Relaxed structures from a DFT study of these cases:
- B on Si's site with added H near the interface of amorphous SiO2 on amorphous InGaZnO4 (model 2)
- B on Si's site near the interface of amorphous SiO2 on amorphous InGaZnO4 (model 2)

They can include metastable forms and reference structures, such as a clean host or a free molecule. Learned potentials proposed many of the starting structures, and made any amorphous part.

A periodic cell (BGa20HIn20O150Si34Zn20), relaxed in HSE06:
246
Lattice="11 0 0 0 11 0 0 0 26.7144" pbc="T T T"
In 8.377 5.682 0.011
O 7.013 1.392 0.124
In 0.057 9.065 0.088
O 3.587 9.085 0.128
Zn 9.075 1.165 0.195
O 7.289 3.885 0.499
Zn 10.759 3.534 0.605
O 6.752 6.854 0.726
Zn 5.934 0.094 0.937
O 6.877 9.432 0.913
O 9.807 10.582 0.991
Ga 2.606 10.563 1.101
Zn 2.727 7.598 1.22
O 9.85 7.901 1.375
O 9.546 2.424 1.736
Zn 2.392 2.62 1.706
O 4.025 6.294 1.72
O 4.293 0.038 1.807
O 1.525 9.211 1.804
O 1.025 4.108 2.02
O 9.087 5.355 2.04
O 1.703 0.903 2.142
Zn 10.768 6.551 2.336
In 8.566 9.261 2.279
Zn 10.617 0.786 2.413
In 7.942 3.449 2.579
In 5.788 6.685 2.597
O 1.547 6.871 2.937
O 3.557 3.384 2.971
In 2.901 5.305 3.204
O 6.646 2.051 3.389
O 7.513 7.666 3.454
Ga 4.6 10.295 3.493
O 8.957 10.856 3.534
O 6.799 5.101 3.645
Ga 1.679 8.623 3.634
O 3.571 8.793 3.749
In 0.122 3.657 3.826
Ga 8.54 6.008 3.794
O 6.394 10.217 3.795
Zn 4.843 2.428 4.019
O 0.184 1.675 4.193
Zn 1.957 0.867 4.261
Ga 7.399 0.698 4.424
O 9.188 4.09 4.374
O 4.474 6.301 4.441
O 10.119 6.715 4.414
O 3.91 0.652 4.528
O 0.962 10.045 4.608
Zn 10.115 0.15 5.125
O 1.578 4.703 5.066
Zn 6.917 8.701 5.133
Ga 5.776 5.187 5.327
Ga 3.741 7.75 5.481
O 8.65 1.396 5.648
O 4.609 3.696 5.582
O 1.809 7.82 5.558
O 5.057 9.041 5.998
Ga 2.807 3.67 6.093
In 0.27 6.391 6.133
O 8.345 9.599 6.101
O 2.335 1.881 6.183
O 6.642 6.779 6.157
O 6.196 1 6.278
In 9.026 3.312 6.397
O 7.067 4.28 6.423
In 4.367 0.064 6.545
Ga 1.122 9.535 6.46
O 0.021 0.033 6.891
O 9.544 5.397 7.132
O 3.963 6.748 7.085
Zn 7.901 0.451 7.287
Ga 0.89 1.579 7.326
Zn 6.171 2.736 7.285
Ga 7.727 5.856 7.349
O 2.716 9.927 7.285
O 10.879 3.109 7.367
Zn 5.552 7.805 7.549
O 10.902 8.39 7.474
Ga 9.082 8.881 7.577
O 2.847 4.139 7.852
O 8.044 2.346 8.13
O 1.078 6.152 8.194
Ga 2.962 5.947 8.366
O 8.174 7.493 8.386
O 4.42 0.646 8.627
Zn 10.951 4.584 8.665
O 8.429 10.187 8.775
Zn 3.371 2.544 8.853
O 1.675 1.517 8.983
O 5.443 3.083 9.04
O 7.113 5.362 9.083
O 5.405 8.829 9.108
In 3.483 9.779 9.223
Ga 0.654 7.885 9.278
O 2.56 7.805 9.637
Ga 8.558 2.752 9.826
Ga 8.659 6.24 9.85
O 4.06 5.707 9.871
Ga 5.613 4.678 9.951
Zn 9.902 10.638 10.02
O 9.943 1.579 10.075
O 0.552 9.629 10.122
O 9.424 4.449 10.15
O 10.272 7.149 10.223
In 7.124 9.039 10.204
Ga 0.675 2.085 10.374
In 5.262 1.367 10.465
O 1.015 3.906 10.717
O 3.691 2.706 10.836
O 3.45 10.659 11.117
O 7.362 2.164 11.157
Ga 3.567 7.091 11.174
O 7.829 7.193 11.219
O 6.144 10.642 11.341
O 8.748 9.813 11.501
Ga 2.691 3.987 11.594
O 5.922 4.724 11.773
O 0.87 1.215 11.927
Zn 10.58 4.72 11.896
O 5.211 7.73 11.867
In 1.519 10.222 11.914
O 2.854 5.742 12.266
In 9.585 7.993 12.272
O 2.66 8.411 12.418
In 7.733 0.452 12.468
In 4.537 9.572 12.547
Zn 6.833 3.35 12.776
In 6.647 6.399 12.813
O 10.718 6.361 12.816
O 2.506 3.441 13.344
Zn 1.38 7.138 13.263
O 0.136 9.059 13.364
O 6.196 1.694 13.55
O 10.328 3.552 13.577
O 7.977 4.705 13.656
In 0.914 2.088 13.789
O 9.089 0.677 13.945
O 8.027 7.735 13.859
O 1.617 0.022 14.026
O 5.259 10.369 14.213
In 3.348 5.022 14.286
O 5.215 6.043 14.453
Si 9.198 4.157 14.606
Si 5.372 0.885 14.72
Si 0.709 9.874 14.676
O 3.927 1.584 14.977
O 2.103 6.462 15.085
Si 9.117 0.015 15.406
Si 7.989 8.205 15.411
O 8.548 3 15.537
O 8.039 9.808 15.509
O 1.585 8.928 15.612
O 1.472 2.541 15.681
O 9.812 5.197 15.71
O 4.053 8.095 15.675
O 10.578 10.406 15.663
Si 5.218 6.995 15.792
Si 2.995 2.34 16.046
Si 2.515 7.726 16.03
O 6.586 7.735 16.033
O 6.136 0.956 16.149
O 3.773 3.856 16.184
O 9.111 7.561 16.374
H 6.47 0.13 16.501
O 8.892 0.98 16.677
B 8.635 2.305 16.705
O 4.854 6.039 17.031
Si 9.395 6.092 16.997
Si 4.679 4.493 17.418
O 3.061 1.718 17.52
O 6.106 3.792 17.547
O 2.383 7.502 17.604
O 8.089 5.483 17.76
O 8.488 2.879 17.935
O 10.527 6.248 18.14
Si 7.5 4.082 18.334
O 0.708 0.664 18.401
Si 2.001 1.627 18.725
O 3.913 4.393 18.811
O 1.431 3.064 19.2
Si 2.567 7.792 19.174
O 9.863 9.676 19.3
O 3.035 9.296 19.517
Si 10.857 10.946 19.582
Si 10.852 6.481 19.715
O 3.693 6.83 19.773
O 2.913 0.945 19.877
O 7.268 4.095 19.933
O 1.173 7.389 19.863
Si 3.829 5.287 20.165
O 9.951 1.043 20.375
O 0.067 5.011 20.385
O 9.72 7.349 20.496
Si 2.588 10.498 20.511
Si 1.227 3.889 20.579
O 0.991 10.403 20.618
Si 9.314 8.906 20.659
O 2.579 4.69 20.977
O 5.169 5.245 21.011
O 7.728 8.971 21.019
Si 6.539 4.487 21.331
O 0.966 2.787 21.73
Si 9.428 0.521 21.821
O 7.809 0.471 21.918
O 9.855 9.911 21.874
O 3.233 10.459 21.963
O 6.088 3.196 22.202
O 7.463 5.487 22.163
O 5.686 9.833 22.322
Si 7.277 9.954 22.256
O 10.063 1.468 22.959
Si 4.448 10.608 22.991
Si 0.481 2.236 23.158
O 4.933 1.112 23.294
O 9.694 4.992 23.366
O 8.893 7.393 23.375
Si 5.426 2.619 23.545
Si 8.329 5.869 23.466
O 7.868 9.685 23.752
O 1.422 1.211 24.006
O 4.082 3.382 24.113
O 0.521 3.477 24.175
O 1.006 6.002 24.276
Si 8.924 8.636 24.408
O 3.969 9.95 24.374
Si 10.839 4.894 24.471
O 6.547 2.757 24.718
O 7.579 5.589 24.838
O 3.27 7.391 24.779
O 10.342 9.17 24.88
Si 2.132 6.392 25.37
Si 4.065 8.685 25.363
O 5.642 8.327 25.466
Si 1.272 1.299 25.633
Si 3.554 3.536 25.635
O 2.872 4.983 25.846
O 8.224 8.1 25.803
O 10.263 4.908 26.008
O 10.858 1.86 26.18
O 2.448 2.406 26.184
Si 6.419 2.847 26.333
O 1.606 10.851 26.26
O 4.825 3.16 26.608
O 1.383 7.148 26.583
Si 6.801 8.208 26.553

A periodic cell (BGa20HIn20O150Si34Zn20), relaxed in HSE06:
246
Lattice="11 0 0 0 11 0 0 0 26.7144" pbc="T T T"
In 8.348 5.668 0.023
O 6.973 1.379 0.123
In 0.025 9.04 0.088
O 3.558 9.073 0.129
Zn 9.036 1.14 0.2
O 7.252 3.873 0.508
Zn 10.72 3.509 0.618
O 6.73 6.849 0.726
Zn 5.899 0.082 0.947
O 6.849 9.424 0.913
O 9.773 10.555 0.989
Ga 2.568 10.546 1.106
Zn 2.704 7.587 1.231
O 9.815 7.869 1.368
O 9.506 2.393 1.739
Zn 2.349 2.597 1.721
O 3.997 6.276 1.718
O 4.253 0.028 1.808
O 1.489 9.191 1.807
O 0.983 4.087 2.032
O 9.053 5.33 2.045
O 1.656 0.879 2.149
Zn 10.739 6.522 2.331
In 8.538 9.236 2.278
Zn 10.575 0.762 2.425
In 7.91 3.427 2.585
In 5.76 6.665 2.596
O 1.518 6.847 2.94
O 3.529 3.37 2.963
In 2.877 5.287 3.211
O 6.61 2.031 3.391
O 7.484 7.648 3.455
Ga 4.561 10.283 3.495
O 8.93 10.83 3.537
O 6.767 5.08 3.647
Ga 1.639 8.602 3.637
O 3.532 8.78 3.742
In 0.094 3.638 3.844
Ga 8.506 5.984 3.797
O 6.356 10.204 3.787
Zn 4.808 2.42 4.022
O 0.158 1.657 4.216
Zn 1.914 0.837 4.266
Ga 7.363 0.676 4.422
O 9.154 4.056 4.373
O 4.451 6.287 4.43
O 10.091 6.687 4.403
O 3.86 0.646 4.517
O 0.918 10.022 4.612
Zn 10.085 0.127 5.142
O 1.552 4.67 5.086
Zn 6.88 8.689 5.126
Ga 5.739 5.164 5.332
Ga 3.711 7.738 5.471
O 1.778 7.8 5.55
O 4.562 3.683 5.587
O 8.611 1.353 5.653
O 5.023 9.031 5.986
Ga 2.772 3.647 6.141
In 0.244 6.366 6.118
O 6.627 6.74 6.15
O 8.301 9.576 6.112
O 6.155 0.985 6.272
O 2.336 1.844 6.272
In 8.997 3.259 6.393
O 7.037 4.239 6.418
In 4.304 0.082 6.536
Ga 1.085 9.505 6.463
O 10.993 0.002 6.912
O 9.529 5.332 7.095
O 3.938 6.713 7.054
Zn 7.842 0.401 7.292
Zn 6.144 2.71 7.294
Ga 7.719 5.808 7.339
O 2.684 9.905 7.272
Ga 0.87 1.527 7.402
O 10.847 3.045 7.375
Zn 5.539 7.762 7.512
O 10.858 8.352 7.451
Ga 9.034 8.849 7.589
O 2.808 4.139 7.896
O 8.03 2.296 8.144
O 1.03 6.111 8.174
Ga 2.935 5.971 8.374
O 8.189 7.413 8.36
O 4.381 0.639 8.61
Zn 10.893 4.552 8.608
O 8.351 10.132 8.792
Zn 3.304 2.534 8.893
O 5.392 3.09 9.03
O 1.614 1.496 9.085
O 7.145 5.288 9.085
O 5.396 8.769 9.072
Ga 0.62 7.837 9.239
In 3.511 9.72 9.182
O 2.527 7.752 9.557
Ga 8.56 2.724 9.831
O 4.12 5.758 9.833
Ga 8.66 6.213 9.844
Ga 5.622 4.672 9.952
Zn 9.797 10.598 10.034
O 9.454 4.414 10.141
O 0.458 9.591 10.062
O 9.917 1.533 10.185
O 10.274 7.106 10.241
In 7.007 9.001 10.302
In 5.267 1.374 10.415
Ga 0.646 2.016 10.529
O 3.684 2.656 10.87
O 1.016 3.809 10.893
O 7.32 2.19 11.134
O 3.413 10.569 11.059
Ga 3.625 7.067 11.15
O 7.825 7.165 11.21
O 6.069 10.668 11.306
O 8.68 9.775 11.537
Ga 2.709 3.9 11.699
O 5.918 4.765 11.78
In 1.498 10.127 11.775
Zn 10.559 4.7 11.916
O 5.225 7.846 11.878
O 0.863 1.124 12.109
O 2.944 5.673 12.265
In 9.591 7.984 12.268
O 2.624 8.261 12.287
In 7.609 0.435 12.452
Zn 6.871 3.391 12.749
In 4.316 9.611 12.704
O 10.697 6.337 12.839
In 6.64 6.45 12.81
Zn 1.383 7.062 13.205
O 0.204 9.064 13.33
O 2.57 3.42 13.47
O 6.173 1.796 13.554
O 10.334 3.543 13.639
O 7.994 4.714 13.679
O 8.959 0.836 13.848
O 2.308 10.504 13.807
In 0.897 2.126 13.889
O 8.091 7.68 13.87
O 5.452 10.412 14.149
In 3.419 5.091 14.288
O 5.229 6.233 14.439
Si 1.019 9.87 14.514
Si 9.185 4.144 14.646
Si 5.49 0.913 14.731
O 0.047 0.06 15.055
O 4.038 1.514 15.144
O 2.123 6.515 15.073
Si 9.399 0.14 15.204
Si 8.098 8.223 15.397
O 8.695 9.71 15.411
O 8.495 3.028 15.601
O 1.566 2.481 15.743
O 3.986 8.212 15.699
O 9.85 5.154 15.753
Si 5.252 7.206 15.766
O 1.383 8.917 15.763
O 6.557 8.107 15.906
O 6.438 0.955 16.058
Si 3.101 2.391 16.1
Si 2.459 7.765 16.064
O 3.852 3.941 16.151
O 8.958 7.422 16.49
O 9.207 0.988 16.562
H 6.256 0.318 16.749
B 8.659 2.222 16.689
O 5.049 6.156 16.981
Si 9.395 5.987 17.066
Si 4.714 4.636 17.4
O 3.157 1.874 17.618
O 2.438 7.467 17.633
O 6.041 3.8 17.673
O 8.166 5.282 17.855
O 8.347 2.633 17.953
O 10.549 6.228 18.173
O 0.763 0.735 18.413
Si 7.489 3.919 18.401
O 3.798 4.644 18.703
Si 2.042 1.714 18.768
O 1.439 3.133 19.247
Si 2.571 7.856 19.193
O 9.895 9.738 19.278
O 3.006 9.387 19.452
Si 10.88 0.015 19.576
Si 10.866 6.524 19.738
O 2.935 1.015 19.927
O 3.694 6.963 19.901
O 1.165 7.468 19.858
O 7.328 3.914 20.007
Si 3.841 5.388 20.145
O 9.955 1.1 20.362
O 0.116 5.086 20.461
O 9.719 7.403 20.482
Si 2.591 10.551 20.509
Si 1.27 3.954 20.631
Si 9.325 8.965 20.63
O 0.995 10.474 20.631
O 5.251 5.248 20.85
O 2.646 4.732 20.997
O 7.736 9.032 20.982
Si 6.542 4.435 21.327
Si 9.43 0.569 21.807
O 1.009 2.844 21.774
O 7.812 0.514 21.918
O 9.858 9.96 21.853
O 3.242 10.432 21.951
O 5.979 3.21 22.219
O 7.449 5.439 22.172
Si 7.288 9.989 22.243
O 5.699 9.857 22.321
O 10.068 1.511 22.945
Si 4.441 10.595 22.996
Si 0.49 2.261 23.177
O 4.889 1.104 23.319
O 9.675 4.982 23.387
O 8.846 7.382 23.364
Si 8.304 5.851 23.474
Si 5.359 2.616 23.57
O 7.882 9.7 23.732
O 1.408 1.214 24.021
O 4.014 3.368 24.141
O 0.512 3.481 24.218
O 0.976 6.005 24.29
Si 8.905 8.625 24.398
O 3.947 9.92 24.364
Si 10.816 4.893 24.497
O 6.494 2.763 24.727
O 7.554 5.58 24.847
O 3.249 7.368 24.79
O 10.333 9.132 24.87
Si 2.102 6.384 25.386
Si 4.039 8.668 25.367
O 5.617 8.315 25.466
Si 1.237 1.285 25.647
Si 3.505 3.525 25.668
O 8.195 8.107 25.793
O 2.827 4.972 25.877
O 10.237 4.904 26.031
O 10.817 1.84 26.183
O 2.404 2.392 26.218
Si 6.378 2.837 26.344
O 1.573 10.835 26.263
O 4.785 3.148 26.628
O 1.354 7.145 26.595
Si 6.777 8.203 26.552

A periodic cell (BGa20HIn20O150Si34Zn20, charge +2), relaxed in HSE06:
246
Lattice="11 0 0 0 11 0 0 0 26.7144" pbc="T T T"
O 6.978 1.434 0.115
In 0.085 8.992 0.103
O 3.524 9.052 0.119
Zn 8.981 1.312 0.203
O 7.213 3.9 0.513
Zn 10.727 3.629 0.62
O 6.709 6.878 0.788
O 6.812 9.429 0.827
Zn 5.927 0.12 0.914
Ga 2.634 10.535 1.104
Zn 2.674 7.574 1.223
O 9.823 10.765 1.157
O 9.787 7.936 1.358
Zn 2.452 2.692 1.629
O 9.521 2.483 1.741
O 3.92 6.228 1.698
O 1.484 9.238 1.813
O 4.329 10.959 1.825
O 9.006 5.379 2.046
O 0.992 4.097 2.051
O 1.851 0.947 2.159
Zn 10.911 1.099 2.265
In 8.244 8.902 2.299
Zn 10.67 6.573 2.368
O 9.239 10.677 2.519
In 7.874 3.418 2.578
In 5.678 6.522 2.595
O 1.469 6.9 2.924
O 3.533 3.443 2.953
In 2.802 5.325 3.245
O 6.54 2.054 3.399
Ga 4.653 10.248 3.514
O 7.362 7.541 3.554
Ga 1.639 8.646 3.642
O 6.733 5.01 3.662
O 3.549 8.797 3.74
O 6.514 10.227 3.782
In 0.108 3.707 3.88
Ga 8.48 5.892 3.85
Zn 4.744 2.486 4.016
O 0.214 1.696 4.157
Zn 2.007 0.886 4.31
O 9.137 4.021 4.355
O 4.431 6.28 4.431
O 10.053 6.663 4.406
O 3.974 0.63 4.541
Ga 7.056 0.81 4.645
O 0.912 10.084 4.619
Zn 10.225 0.205 5.111
O 1.562 4.705 5.096
Zn 6.895 8.646 5.237
O 8.651 1.262 5.443
Ga 5.713 5.15 5.366
O 1.776 7.84 5.516
Ga 3.714 7.755 5.471
O 4.548 3.682 5.617
O 5.05 9.049 5.968
O 8.415 9.548 6.026
O 2.345 1.849 6.23
Ga 2.763 3.672 6.18
In 0.229 6.417 6.152
O 6.6 6.702 6.177
O 6.197 0.979 6.329
In 9.024 3.226 6.364
O 7.062 4.201 6.388
Ga 1.098 9.523 6.487
In 4.299 0.081 6.589
O 0.014 0.034 6.918
O 9.546 5.3 7.035
O 3.918 6.725 7.039
Zn 7.973 0.377 7.313
O 10.892 3.052 7.299
Ga 7.747 5.78 7.332
O 2.7 9.895 7.294
Ga 0.909 1.536 7.43
Zn 6.193 2.737 7.366
O 10.889 8.354 7.436
Zn 5.521 7.724 7.553
Ga 9.059 8.828 7.578
O 2.81 4.166 7.925
O 8.101 2.257 8.078
O 1.035 6.116 8.171
O 8.23 7.373 8.311
Ga 2.942 6.014 8.41
O 4.405 0.648 8.617
Zn 10.922 4.537 8.6
O 8.402 10.114 8.751
Zn 3.338 2.577 8.931
O 5.406 3.1 9.048
O 1.664 1.524 9.087
O 7.184 5.251 9.062
O 5.418 8.789 9.061
In 3.533 9.731 9.233
Ga 0.646 7.848 9.264
O 2.547 7.753 9.56
Ga 8.61 2.692 9.81
O 4.191 5.825 9.818
Ga 8.693 6.194 9.832
Ga 5.654 4.691 9.961
O 9.976 1.507 10.115
O 9.496 4.388 10.094
O 0.492 9.595 10.068
Zn 9.793 10.564 10.069
O 10.286 7.112 10.225
In 6.939 8.932 10.42
In 5.274 1.384 10.465
Ga 0.684 1.998 10.55
O 3.705 2.679 10.883
O 1.034 3.792 10.926
O 7.357 2.163 11.081
O 3.462 10.583 11.105
Ga 3.71 7.089 11.197
O 7.857 7.116 11.201
O 6.056 10.665 11.312
O 8.662 9.734 11.527
Ga 2.728 3.914 11.725
O 5.941 4.777 11.769
In 1.549 10.104 11.789
O 5.316 7.914 11.9
Zn 10.569 4.671 11.966
O 0.898 1.091 12.116
O 3.014 5.678 12.274
In 9.635 7.967 12.267
O 2.712 8.27 12.315
In 7.558 0.395 12.495
Zn 6.948 3.411 12.695
O 10.777 6.342 12.811
In 6.709 6.423 12.836
In 4.371 9.683 12.839
Zn 1.458 7.054 13.224
O 0.288 9.073 13.334
O 6.183 1.861 13.475
O 2.604 3.421 13.486
O 8.104 4.76 13.548
O 10.33 3.462 13.637
O 9.029 0.685 13.786
O 2.42 10.491 13.837
In 0.95 2.13 13.88
O 8.151 7.674 13.857
O 5.703 10.514 14.176
In 3.474 5.076 14.315
O 5.286 6.21 14.431
Si 1.12 9.851 14.531
Si 9.14 4.055 14.621
Si 5.748 1.022 14.817
O 0.128 0.026 15.077
Si 9.492 0.006 15.124
O 2.179 6.507 15.091
O 4.284 1.504 15.341
O 8.238 2.973 15.382
Si 8.158 8.142 15.409
O 8.831 9.601 15.469
O 4.041 8.227 15.621
O 1.674 2.291 15.721
Si 5.294 7.203 15.748
O 9.834 4.965 15.791
O 1.447 8.903 15.783
O 6.61 8.079 15.888
O 6.833 1.175 16.002
Si 2.538 7.761 16.073
Si 3.191 2.339 16.16
O 3.804 3.95 16.172
O 9.209 0.994 16.428
B 7.922 2.021 16.385
O 8.969 7.263 16.468
H 9.934 1.256 17.011
O 5.024 6.174 16.959
Si 9.357 5.827 17.081
Si 4.591 4.699 17.44
O 2.573 7.493 17.645
O 3.132 1.918 17.706
O 7.986 2.468 17.737
O 5.844 3.827 17.84
O 8.101 5.131 17.822
O 10.481 6.092 18.213
O 0.666 0.782 18.443
Si 7.372 3.793 18.377
O 3.583 4.808 18.667
Si 1.983 1.746 18.813
Si 2.567 7.877 19.213
O 1.368 3.154 19.298
O 9.834 9.76 19.305
O 2.988 9.411 19.479
Si 10.833 0.016 19.631
Si 10.837 6.515 19.736
O 1.099 7.512 19.745
O 2.843 1.036 19.987
O 7.378 3.803 20.005
O 3.609 6.997 20.059
Si 3.793 5.408 20.162
O 9.914 1.101 20.424
O 9.69 7.401 20.482
Si 2.549 10.554 20.539
O 0.152 5.141 20.553
Si 9.281 8.955 20.645
Si 1.265 3.972 20.69
O 5.278 5.199 20.679
O 0.952 10.45 20.653
O 7.695 9.008 21.014
O 2.68 4.672 21.067
Si 6.545 4.411 21.256
O 0.966 2.859 21.828
Si 9.384 0.551 21.858
O 9.812 9.94 21.888
O 7.77 0.492 21.986
O 3.185 10.441 21.992
O 7.412 5.45 22.125
O 5.945 3.237 22.2
O 5.65 9.846 22.346
Si 7.24 9.962 22.266
O 10.03 1.484 23.005
Si 4.405 10.612 23.002
Si 0.443 2.253 23.208
O 4.862 1.12 23.32
O 9.606 4.915 23.38
Si 8.258 5.827 23.441
O 8.888 7.339 23.407
Si 5.332 2.635 23.537
O 7.814 9.636 23.763
O 1.371 1.21 24.059
O 3.985 3.388 24.117
O 0.457 3.459 24.28
O 0.904 6.006 24.271
Si 8.866 8.597 24.421
O 3.934 9.962 24.402
Si 10.756 4.882 24.477
O 6.458 2.782 24.713
O 3.156 7.402 24.747
O 7.484 5.56 24.812
O 10.235 9.202 24.979
Si 2.042 6.391 25.347
Si 3.985 8.665 25.338
O 5.543 8.226 25.438
Si 3.478 3.554 25.631
Si 1.221 1.294 25.673
O 2.78 4.992 25.848
O 8.142 8.018 25.797
O 10.186 4.941 26.023
O 2.393 2.413 26.223
O 10.819 1.844 26.282
Si 6.342 2.882 26.317
O 1.536 10.847 26.321
Si 6.706 8.166 26.508
O 4.75 3.185 26.616
O 1.312 7.146 26.584
In 8.294 5.679 26.693
